Relaxed structures: RbBaRhF6

In RbBaRhF6, one Rb atom in 4 was replaced by K, Ca or Cs. All runs used one cell of 36 atoms, in which the atoms and the lattice relaxed.

RbBaRhF6 (F-43m), relaxed in r2SCAN:
{"group": "F-43m", "cell": {"a": 8.253}, "sites": [["Ba", "4b", 0, 0, 0.5], ["F", "24g", 0.0108, 0.25, 0.25], ["Rb", "4a", 0, 0, 0], ["Rh", "4c", 0.25, 0.25, 0.25]]}

RbBaRhF6 (F-43m), relaxed in r2SCAN+D3(BJ)-ATM:
{"group": "F-43m", "cell": {"a": 8.217}, "sites": [["Ba", "4b", 0, 0, 0.5], ["F", "24g", 0.0099, 0.25, 0.25], ["Rb", "4a", 0, 0, 0], ["Rh", "4c", 0.25, 0.25, 0.25]]}

K substituting for Rb in RbBaRhF6 (F-43m), 1 in 4, relaxed in r2SCAN:
{"group": "P-43m", "cell": {"a": 8.225}, "sites": [["Ba", "1b", 0.5, 0.5, 0.5], ["Ba", "3d", 0, 0, 0.5], ["F", "12i", 0.0089, 0.2469, 0.2469], ["F", "12i", 0.2494, 0.2494, 0.4888], ["K", "1a", 0, 0, 0], ["Rb", "3c", 0, 0.5, 0.5], ["Rh", "4e", 0.2485, 0.2485, 0.2485]]}

K substituting for Rb in RbBaRhF6 (F-43m), 1 in 4, relaxed in PBEsol:
{"group": "P-43m", "cell": {"a": 8.18}, "sites": [["Ba", "1b", 0.5, 0.5, 0.5], ["Ba", "3d", 0, 0, 0.5], ["F", "12i", 0.0084, 0.2471, 0.2471], ["F", "12i", 0.2495, 0.2495, 0.4895], ["K", "1a", 0, 0, 0], ["Rb", "3c", 0, 0.5, 0.5], ["Rh", "4e", 0.2487, 0.2487, 0.2487]]}

K substituting for Rb in RbBaRhF6 (F-43m), 1 in 4, relaxed in r2SCAN+D3(BJ)-ATM:
{"group": "P-43m", "cell": {"a": 8.189}, "sites": [["Ba", "1b", 0.5, 0.5, 0.5], ["Ba", "3d", 0, 0, 0.5], ["F", "12i", 0.008, 0.2468, 0.2468], ["F", "12i", 0.2494, 0.2494, 0.4897], ["K", "1a", 0, 0, 0], ["Rb", "3c", 0, 0.5, 0.5], ["Rh", "4e", 0.2485, 0.2485, 0.2485]]}

Ca substituting for Rb in RbBaRhF6 (F-43m), 1 in 4, spin-polarized, relaxed in r2SCAN:
{"group": "P-43m", "cell": {"a": 8.172}, "sites": [["Ba", "1b", 0.5, 0.5, 0.5], ["Ba", "3d", 0, 0, 0.5], ["Ca", "1a", 0, 0, 0], ["F", "12i", 0.0007, 0.2307, 0.2307], ["F", "12i", 0.247, 0.247, 0.4893], ["Rb", "3c", 0, 0.5, 0.5], ["Rh", "4e", 0.2438, 0.2438, 0.2438]]}

Ca substituting for Rb in RbBaRhF6 (F-43m), 1 in 4, spin-polarized, relaxed in PBEsol:
{"group": "P-43m", "cell": {"a": 8.124}, "sites": [["Ba", "1b", 0.5, 0.5, 0.5], ["Ba", "3d", 0, 0, 0.5], ["Ca", "1a", 0, 0, 0], ["F", "12i", 0, 0.2306, 0.2306], ["F", "12i", 0.2473, 0.2473, 0.4898], ["Rb", "3c", 0, 0.5, 0.5], ["Rh", "4e", 0.2438, 0.2438, 0.2438]]}

Ca substituting for Rb in RbBaRhF6 (F-43m), 1 in 4, spin-polarized, relaxed in r2SCAN+D3(BJ)-ATM:
{"group": "P-43m", "cell": {"a": 8.138}, "sites": [["Ba", "1b", 0.5, 0.5, 0.5], ["Ba", "3d", 0, 0, 0.5], ["Ca", "1a", 0, 0, 0], ["F", "12i", 0.0001, 0.231, 0.231], ["F", "12i", 0.2472, 0.2472, 0.4904], ["Rb", "3c", 0, 0.5, 0.5], ["Rh", "4e", 0.2441, 0.2441, 0.2441]]}

Cs substituting for Rb in RbBaRhF6 (F-43m), 1 in 4, relaxed in r2SCAN:
{"group": "P-43m", "cell": {"a": 8.302}, "sites": [["Ba", "1b", 0.5, 0.5, 0.5], ["Ba", "3d", 0, 0, 0.5], ["Cs", "1a", 0, 0, 0], ["F", "12i", 0.0139, 0.2549, 0.2549], ["F", "12i", 0.2511, 0.2511, 0.4899], ["Rb", "3c", 0, 0.5, 0.5], ["Rh", "4e", 0.2524, 0.2524, 0.2524]]}

Cs substituting for Rb in RbBaRhF6 (F-43m), 1 in 4, relaxed in PBEsol:
{"group": "P-43m", "cell": {"a": 8.249}, "sites": [["Ba", "1b", 0.5, 0.5, 0.5], ["Ba", "3d", 0, 0, 0.5], ["Cs", "1a", 0, 0, 0], ["F", "12i", 0.0129, 0.2546, 0.2546], ["F", "12i", 0.2508, 0.2508, 0.4904], ["Rb", "3c", 0, 0.5, 0.5], ["Rh", "4e", 0.2521, 0.2521, 0.2521]]}

Cs substituting for Rb in RbBaRhF6 (F-43m), 1 in 4, relaxed in r2SCAN+D3(BJ)-ATM:
{"group": "P-43m", "cell": {"a": 8.265}, "sites": [["Ba", "1b", 0.5, 0.5, 0.5], ["Ba", "3d", 0, 0, 0.5], ["Cs", "1a", 0, 0, 0], ["F", "12i", 0.013, 0.255, 0.255], ["F", "12i", 0.251, 0.251, 0.4908], ["Rb", "3c", 0, 0.5, 0.5], ["Rh", "4e", 0.2524, 0.2524, 0.2524]]}
